Orthorhombic Nb5VCoAg from first principles

This crystal was modelled from V6IrAu (Pm-3; itself a constructed crystal) by replacing 83.3% of the V by Nb in an ordered pattern, then replacing Ir by Co, then replacing Au by Ag.

r2SCAN: meta-GGA DFT (our DFT code), gave the structure
HSE06: hybrid DFT (our DFT code), at the r2SCAN geometry
PBEsol: plane-wave DFT (our DFT code), relaxed for itself
PET-OMat-S: machine-learned potential, relaxed for itself

Computing times, on virtual CPUs of a shared AMD EPYC server
Method | k-points | One run
r2SCAN (our DFT code) | 7×7×7 | 82 s on 1 CPU
r2SCAN (GPAW) | 7×7×7 | not given
PBEsol (our DFT code) | 7×7×7 | 69 s on 1 CPU
OFR2 (VASP) | 7×7×7 | not given
r2SCAN (our DFT code, second run) | 7×7×7 | 57 s on 1 CPU
HSE06 (our DFT code) | 6×6×6 | 1.8 min on 4 CPUs
PET-OMat-S | n/a | under 1 s on 1 CPU
One run is the wall time to compute the 8-atom cell from scratch, at fixed geometry with those k-points, plus any analysis of its bands, orbitals and charges, which differs between methods.

The properties listed below are for a state with no moment on Co. HSE06 tends to make a metal's bands too wide and its moments too large, so a GGA is often nearer to measurement. The density of states is a broadened average over interpolated bands, and can be 20% or more from the value at the Fermi level itself.

The crystal is orthorhombic (Pmm2). Its primitive cell in fractional coordinates:
a, b, c = 5.103, 5.054, 5.084 Å; α, β, γ = 90°, 90°, 90°
Nb 0.2442 0.0016 0.5
Nb 0.7558 0.0016 0.5
Nb 0.5 0.7624 0
Nb 0 0.4949 0.242
Nb 0 0.4949 0.758
V 0.5 0.2464 0
Co 0 0.0019 0
Ag 0.5 0.4962 0.5

Property | r2SCAN | HSE06 | PBEsol | PET-OMat-S
Formation energy (eV/atom) | 0.130 | n/a | 0.079 | 0.136
Volume per atom (Å³) | 16.39 | n/a | 16.01 | 16.72
Bulk modulus (GPa) | n/a | n/a | n/a | 169
Density of states at E_F (states/eV per atom) | 1.02 | 0.71 | 1.05 | n/a
Highest phonon at Γ (cm⁻¹) | n/a | n/a | 292 | 282

It has no band gap in r2SCAN, and the states at the Fermi level are mainly Nb d and V d. It has none in HSE06 either.

At 0 K, PBEsol finds no imaginary vibration at the zone centre. In r2SCAN it is unstable against its elements.